Relaxed surfaces of Ba2ZrSe4 (I4/mmm)

Miller indices refer to the conventional cell with roughly a = 5.1 Å, c = 16.5 Å. A slab's termination, or an adsorbate's site, needn't be the most stable one. Unless it was free, the lattice is the bulk crystal's, which may come from another functional.

A (001) slab (4 Ba, 8 Se and 2 Zr atoms), relaxed in r2SCAN+rVV10:
14
Lattice="5.1569 0 0 0 5.1569 0 0 0 29.3823" pbc="T T F"
Se 0 0 7.836
Ba 2.578 2.578 8.376
Zr 0 0 10.493
Se 2.578 0 10.591
Se 0 2.578 10.591
Ba 2.578 2.578 12.96
Se 0 0 13.271
Se 2.578 2.578 16.111
Ba 0 0 16.422
Se 2.578 0 18.792
Se 0 2.578 18.792
Zr 2.578 2.578 18.889
Ba 0 0 21.007
Se 2.578 2.578 21.546

A (110) slab (8 Ba, 16 Se and 4 Zr atoms), relaxed in r2SCAN+rVV10 with the first 12 atoms held:
28
Lattice="7.2929 0 0 -3.6465 8.1665 0 0 0 30.3858" pbc="T T F"
Zr 3.646 0 13.37
Ba 0 2.296 13.37
Se 3.646 2.708 13.37
Se 0 5.459 13.37
Ba 3.646 5.87 13.37
Se 1.823 0 15.193
Se 5.47 0 15.193
Zr 0 0 17.016
Ba 3.646 2.296 17.016
Se 0 2.708 17.016
Se 3.646 5.459 17.016
Ba 0 5.87 17.016
Se 5.009 0 8.112
Zr 7.007 0 9.608
Se 0.236 2.592 9.762
Se 3.883 5.575 9.762
Ba 3.741 2.387 10.009
Ba 0.094 5.779 10.009
Se 1.986 0 11.373
Se 5.649 0 11.714
Se 2.002 0 18.671
Se 5.633 0 19.012
Ba 0.094 2.387 20.377
Ba 3.741 5.779 20.377
Se 3.883 2.592 20.624
Se 0.236 5.575 20.624
Zr 3.361 0 20.778
Se 1.362 0 22.274

A (100) slab (8 Ba, 16 Se and 4 Zr atoms), relaxed in r2SCAN+rVV10 with the first 14 atoms held:
28
Lattice="5.1569 0 0 0 16.3329 0 0 0 23.5353" pbc="T T F"
Se 0 0 10.478
Ba 2.578 2.296 10.478
Se 2.578 5.459 10.478
Se 0 8.166 10.478
Zr 2.578 8.166 10.478
Se 2.578 10.874 10.478
Ba 2.578 14.037 10.478
Zr 0 0 13.057
Se 2.578 0 13.057
Se 0 2.708 13.057
Ba 0 5.87 13.057
Se 2.578 8.166 13.057
Ba 0 10.463 13.057
Se 0 13.625 13.057
Se 2.578 0 7.461
Se 2.578 8.166 7.782
Zr 0 0 7.951
Se 0 2.659 8.264
Ba 0 5.799 8.321
Ba 0 10.534 8.321
Se 0 13.674 8.264
Ba 2.578 2.368 15.214
Ba 2.578 13.965 15.214
Se 2.578 5.507 15.271
Se 2.578 10.826 15.271
Zr 2.578 8.166 15.585
Se 0 0 15.754
Se 0 8.166 16.074

A (211) slab (20 Ba, 40 Se and 10 Zr atoms), relaxed in r2SCAN+rVV10 with the first 24 atoms held:
70
Lattice="11.5401 0 0 4.5908 16.4821 0 0 0 27.2178" pbc="T T F"
Se 6.525 3.295 11.704
Se 14.591 11.536 11.704
Ba 8.763 1.105 12.146
Ba 5.288 9.346 12.146
Se 2.881 3.635 12.467
Se 10.946 11.876 12.467
Ba 8.538 6.165 12.788
Ba 5.064 14.406 12.788
Se 10.776 3.975 13.23
Se 7.301 12.216 13.23
Zr 1.152 2.099 13.609
Se 5.185 6.22 13.609
Zr 9.218 10.34 13.609
Se 13.25 14.461 13.609
Se 3.068 0.224 13.988
Se 11.134 8.465 13.988
Ba 1.832 6.275 14.43
Ba 9.897 14.516 14.43
Se 10.964 0.564 14.751
Se 7.489 8.805 14.751
Ba 5.082 3.094 15.072
Ba 13.147 11.335 15.072
Se 7.319 0.904 15.514
Se 3.845 9.145 15.514
Se 1.796 1.538 7.842
Se 6.806 10.424 8.238
Se 9.767 6.575 8.637
Ba 7.402 4.134 8.725
Ba 3.977 12.328 8.77
Se 4.121 4.011 8.934
Se 9.726 2.106 9.016
Se 12.003 12.054 8.988
Zr 0.082 0.247 9.054
Zr 7.96 8.326 9.077
Se 6.21 14.52 9.513
Ba 12.261 4.148 9.767
Se 14.18 15.058 9.809
Se 6.137 6.915 9.977
Ba 8.725 12.566 10.084
Ba 3.824 1.046 10.547
Ba 12.127 9.382 10.84
Se 2.504 6.936 11.124
Zr 12.545 13.533 11.063
Se 10.529 15.221 11.1
Zr 4.482 5.179 11.164
Se 8.792 9.259 11.225
Se 0.588 0.983 11.395
Se 9.781 11.457 15.823
Se 1.578 3.181 15.993
Se 7.866 5.503 16.094
Zr 5.888 7.261 16.054
Se 4.432 13.701 16.117
Zr 13.956 15.388 16.155
Ba 9.783 3.057 16.378
Ba 6.546 11.394 16.671
Ba 6.236 16.356 17.134
Se 4.233 5.524 17.241
Se 12.321 13.864 17.409
Ba 9.649 8.292 17.45
Se 8.75 14.402 17.705
Zr 2.41 4.114 18.141
Se 9.907 0.386 18.23
Se 12.184 10.334 18.202
Zr 10.288 12.193 18.164
Se 6.249 8.429 18.283
Ba 6.393 0.111 18.448
Ba 2.968 8.305 18.493
Se 12.143 5.865 18.581
Se 3.564 2.016 18.98
Se 8.574 10.902 19.375

A (001) slab (6 Ba, 12 Se and 3 Zr atoms), relaxed in r2SCAN+rVV10 with the first 7 atoms held:
21
Lattice="5.1569 0 0 0 5.1569 0 0 0 37.5488" pbc="T T F"
Se 2.578 2.578 16.066
Ba 0 0 16.478
Se 2.578 0 18.774
Se 0 2.578 18.774
Zr 2.578 2.578 18.774
Ba 0 0 21.071
Se 2.578 2.578 21.482
Se 0 0 7.843
Ba 2.578 2.578 8.367
Zr 0 0 10.508
Se 2.578 0 10.587
Se 0 2.578 10.587
Ba 2.578 2.578 12.931
Se 0 0 13.284
Se 0 0 24.265
Ba 2.578 2.578 24.618
Zr 0 0 27.04
Se 2.578 0 26.962
Se 0 2.578 26.962
Ba 2.578 2.578 29.182
Se 0 0 29.705
